Relaxed structures: amorphous SiO2/HfO2 with an oxide layer of 50% Mo and 50% V

Each slab has the added oxide between SiO2 below and HfO2 above. Learned potentials melted, quenched and relaxed it. DFT then relaxed only its middle, for up to 12 steps.

A slab (Hf24Mo4O118Si24V4), relaxed in r2SCAN:
174
Lattice="10.5 0 0 0 10.5 0 0 0 30" pbc="T T F"
O 7.371 4.934 5.102
O 4.651 5.591 5.074
O 1.428 1.684 5.35
O 9.384 2.866 5.344
O 2.756 3.813 5.311
O 6.246 7.569 5.289
O 9.777 0.232 5.614
Si 6.162 5.963 5.591
O 4.251 1.66 5.776
Si 10.389 1.69 5.918
Si 8.045 3.649 5.931
Si 3.29 5.213 5.893
O 2.093 6.323 5.905
O 6.211 10.37 5.915
Si 2.782 2.344 5.998
O 6.855 2.518 5.954
O 8.3 8.687 6.062
Si 6.706 8.83 6.235
O 0.492 8.458 6.252
Si 5.757 1.38 6.389
Si 9.676 9.382 6.498
Si 1.117 7.121 6.944
O 6.214 5.723 7.197
O 8.59 4.231 7.371
O 3.717 4.89 7.423
O 10.267 6.33 7.43
O 10.495 1.789 7.55
O 2.528 2.356 7.617
O 6.161 8.542 7.732
O 5.701 1.542 8.002
O 9.468 9.701 8.068
O 0.676 4.146 8.234
Si 9.78 4.975 8.196
Si 5.046 5.304 8.229
O 2.06 7.514 8.215
Si 1.121 2.605 8.391
O 5.53 4.01 9.076
O 4.755 6.652 9.063
Si 5.986 7.72 9.157
Si 5.699 2.422 9.363
O 9.271 5.462 9.598
Si 9.823 9.628 9.611
O 7.177 6.764 9.713
Si 1.877 8.179 9.722
O 0.933 9.502 9.7
O 1.231 2.307 9.978
O 7.107 2.093 10.079
O 9.138 8.279 10.131
O 9.204 0.409 10.331
Si 8.654 6.769 10.326
O 4.49 1.996 10.382
O 5.72 8.659 10.427
O 3.192 8.675 10.517
O 1.126 7.069 10.607
Si 8.388 1.651 10.947
O 9.389 2.926 10.963
Si 0.469 3.1 11.189
O 0.862 4.652 11.207
Si 4.498 8.901 11.462
Si 0.402 6.108 11.666
O 9.28 6.391 11.796
Si 4.452 1.415 11.894
O 4.891 10.398 11.915
O 7.973 1.308 12.455
O 3.045 1.401 12.684
O 0.886 2.626 12.662
O 5.446 2.357 12.802
O 5.408 5.118 12.838
O 10.232 9.173 12.844
O 4.351 8.108 12.876
O 0.956 6.485 13.148
Si 2.197 2.441 13.578
V 5.194 3.858 13.741
O 3.278 3.666 13.878
Mo 0.552 8.146 13.904
Hf 7.547 1.686 14.298
O 2.239 8.893 14.278
O 6.853 3.585 14.57
O 9.478 3.007 14.814
O 3.655 6.282 14.762
Mo 3.831 7.998 14.784
O 6.016 0.664 15.01
O 1.607 2.097 15.048
O 8.781 0.225 15.088
O 10.069 7.847 15.238
O 5.489 8.668 15.336
O 1.38 4.644 15.436
O 4.909 4.111 15.623
V 0.246 3.11 15.825
Mo 3.073 4.529 16.055
Si 5.778 10.081 16.189
V 6.584 3.542 16.527
O 3.262 8.21 16.505
O 7.586 2.141 16.57
Mo 9.093 0.294 16.833
O 10.351 1.539 16.816
O 7.512 4.772 17.095
O 7.16 9.951 17.137
O 4.506 10.337 17.138
O 10.16 9.469 17.174
O 2.914 3.297 17.297
O 10.345 3.945 17.288
O 3.436 5.735 17.28
O 5.593 3.46 17.988
Hf 3.465 9.063 18.356
O 1.625 7.924 18.699
O 8.818 0.528 18.823
O 5.399 8.567 18.943
Hf 3.784 4.467 19.034
O 8.858 5.737 19.05
O 2.018 10.488 18.963
O 5.399 5.763 19.077
Hf 7.094 4.57 19.222
O 1.834 5.096 19.193
O 8.821 8.524 19.172
Hf 0.243 9.265 19.238
O 5.643 0.849 19.296
Hf 10.394 4.356 19.256
Hf 7.092 9.635 19.343
O 8.579 3.254 19.683
O 3.543 2.643 20.007
O 0.48 2.614 20.136
O 3.472 8.048 20.378
Hf 2.024 1.317 20.472
Hf 9.077 1.549 20.528
O 5.996 3.164 20.478
Hf 1.86 6.762 20.457
Hf 5.285 7.132 20.541
V 5.134 1.714 20.584
Hf 8.818 7.035 20.586
O 0.202 7.999 20.798
O 7.04 8.171 20.826
O 0.183 0.202 20.908
O 3.671 5.524 20.932
O 7.385 0.397 20.996
O 0.074 5.503 21.005
O 7.178 5.617 20.998
O 3.755 0.416 21.08
O 1.924 1.484 22.646
O 5.419 1.482 22.64
O 8.928 1.485 22.638
O 1.925 6.732 22.642
O 5.422 6.733 22.642
O 8.925 6.736 22.64
O 1.923 4.21 22.836
O 5.42 4.211 22.831
O 8.921 4.213 22.833
O 1.925 9.459 22.834
O 5.421 9.461 22.838
O 8.924 9.465 22.834
Hf 0.176 0.081 23.127
Hf 3.672 0.079 23.131
Hf 7.172 0.078 23.125
Hf 0.172 5.33 23.126
Hf 3.671 5.331 23.127
Hf 7.171 5.33 23.125
Hf 1.922 2.746 24.228
Hf 5.42 2.745 24.221
Hf 8.922 2.744 24.221
Hf 1.923 7.995 24.225
Hf 5.422 7.994 24.226
Hf 8.924 7.997 24.222
O 0.172 1.455 24.597
O 3.673 1.456 24.6
O 7.173 1.455 24.591
O 7.169 3.894 24.647
O 0.173 6.707 24.594
O 3.672 6.705 24.597
O 7.174 6.705 24.594
O 0.17 3.896 24.651
O 3.672 3.897 24.653
O 0.173 9.148 24.652
O 3.671 9.146 24.658
O 7.173 9.146 24.651

A slab (Hf24Mo4O118Si24V4), relaxed in r2SCAN:
174
Lattice="10.5 0 0 0 10.5 0 0 0 31" pbc="T T F"
O 0.847 8.879 5.398
O 0.932 1.259 5.613
O 0.265 6.257 5.724
O 2.784 7.264 5.74
Si 1.23 7.497 6.168
Si 0.783 10.255 6.249
O 1.045 3.868 6.318
O 8.918 4.305 6.387
O 5.348 8.243 6.35
O 4.71 5.647 6.478
Si 10.377 4.962 6.631
Si 4.135 7.156 6.597
Si 1.398 2.364 6.742
O 9.794 10.191 6.845
O 8.168 1.87 6.968
O 2.973 2.084 7.044
O 4.761 0.127 7.134
O 6.418 3.913 7.165
Si 7.937 3.423 7.342
O 7.31 9.97 7.35
O 2.071 10.156 7.267
Si 5.804 9.42 7.418
Si 8.584 0.428 7.592
Si 3.33 0.616 7.673
Si 5.347 4.935 7.793
O 1.03 7.616 7.797
O 0.608 2.029 8.123
O 10.328 5.417 8.194
O 3.703 7.353 8.156
O 4.253 4.157 8.703
O 5.888 6.121 8.815
O 8.192 3.64 8.915
O 5.713 8.797 8.922
Si 0.256 6.779 8.962
O 9.165 0.664 9.114
Si 4.938 7.411 9.212
O 3.46 0.611 9.281
Si 0.004 1.497 9.511
O 9.397 7.581 9.533
O 2.551 2.886 10.274
Si 3.893 3.819 10.296
O 1.075 6.444 10.303
O 1.089 0.654 10.353
Si 8.539 3.175 10.419
Si 2.587 1.255 10.471
O 10.088 2.727 10.455
O 7.688 1.859 10.849
O 4.703 7.529 10.774
Si 8.97 8.122 11.035
O 4.947 2.842 11.13
O 3.669 5.223 11.103
O 8.099 9.504 11.064
O 8.413 4.41 11.414
Si 7.545 0.442 11.628
O 10.431 8.386 11.733
O 3.361 0.837 11.807
Si 3.849 6.69 11.831
Si 1.002 7.169 11.765
O 5.953 0.378 11.863
O 8.226 6.957 11.94
Si 4.81 1.504 12.121
O 2.513 7.563 12.074
Si 8.007 5.455 12.559
O 6.478 5.101 12.92
O 0.521 6.173 12.948
O 8.348 0.702 13.036
O 4.584 6.725 13.274
O 3.924 4.354 13.622
O 4.808 1.848 13.706
O 2.102 2.401 13.929
Si 5.191 5.341 13.863
O 8.852 5.153 13.954
O 0.248 10.389 14.292
V 3.519 2.857 14.449
Mo 9.382 0.816 14.551
Mo 0.456 6.307 14.835
O 9.918 2.496 15.014
O 7.375 3.113 15.086
O 1.919 7.34 15.21
V 8.733 3.895 15.297
O 5.606 5.236 15.397
O 0.752 4.788 15.509
O 9.683 6.976 15.792
O 8.498 0.099 15.884
O 3.498 3.171 16.151
O 2.03 9.695 16.474
O 8.705 4.655 16.809
O 3.854 6.368 16.849
Si 5.364 5.681 16.942
Mo 2.757 7.851 16.922
O 6.585 6.64 17.261
O 3.984 8.83 17.644
O 4.169 0.955 17.677
V 2.691 0.117 17.788
O 8.665 8.39 17.756
Hf 8.487 6.494 17.897
Hf 8.359 10.314 17.949
O 1.864 1.638 18.11
Hf 3.665 2.898 18.109
O 5.172 4.488 18.061
O 1.585 7.467 18.146
O 6.741 0.85 18.173
O 9.731 1.077 18.43
O 2.136 9.904 19.292
O 7.535 5.82 19.606
O 9.771 6.665 19.596
O 2.561 3.623 19.684
O 5.278 6.982 19.667
O 4.88 2.568 19.756
Hf 0.622 1.031 19.851
O 7.433 2.832 19.914
O 7.399 9.614 19.911
O 10.157 9.65 19.993
O 4.905 9.823 20.01
Hf 6.287 1.047 20.062
O 0.028 2.977 20.208
Hf 6.227 4.394 20.156
Hf 0.837 7.967 20.157
O 1.56 6.001 20.407
Mo 5.931 8.296 20.523
V 1.254 4.415 20.754
O 2.352 1.171 21.167
Hf 8.825 2.819 21.444
Hf 8.759 6.202 21.35
Hf 3.649 2.802 21.484
O 2.162 8.492 21.477
Hf 8.816 9.763 21.503
Hf 3.404 9.961 21.486
O 7.667 1.003 21.579
O 7.423 7.854 21.573
O 4.983 4.331 21.735
O 7.628 4.516 21.733
O 10.122 0.964 21.808
O 10.143 4.675 21.849
O 4.864 1.102 21.919
O 10.02 7.94 21.88
O 4.869 8.274 21.952
O 2.153 4.124 22.099
O 3.705 2.787 23.578
O 8.953 2.785 23.575
O 3.7 6.279 23.581
O 8.95 6.279 23.582
O 3.704 9.778 23.582
O 8.952 9.776 23.58
O 0.978 2.781 23.775
O 6.229 2.78 23.77
O 0.976 6.28 23.784
O 6.227 6.279 23.778
O 0.978 9.778 23.778
O 6.228 9.779 23.775
Hf 5.116 1.03 24.064
Hf 10.366 1.03 24.062
Hf 5.112 4.529 24.063
Hf 10.363 4.53 24.067
Hf 5.113 8.027 24.065
Hf 10.363 8.029 24.071
Hf 2.45 2.78 25.163
Hf 7.7 2.78 25.159
Hf 2.449 6.278 25.167
Hf 7.698 6.278 25.166
Hf 2.449 9.778 25.166
Hf 7.698 9.778 25.163
O 3.743 1.032 25.534
O 8.992 1.032 25.529
O 3.741 4.529 25.537
O 8.992 4.528 25.539
O 3.74 8.029 25.535
O 8.99 8.029 25.541
O 1.303 1.03 25.589
O 6.553 1.031 25.588
O 1.3 4.528 25.594
O 6.551 4.528 25.588
O 1.3 8.031 25.598
O 6.55 8.03 25.591
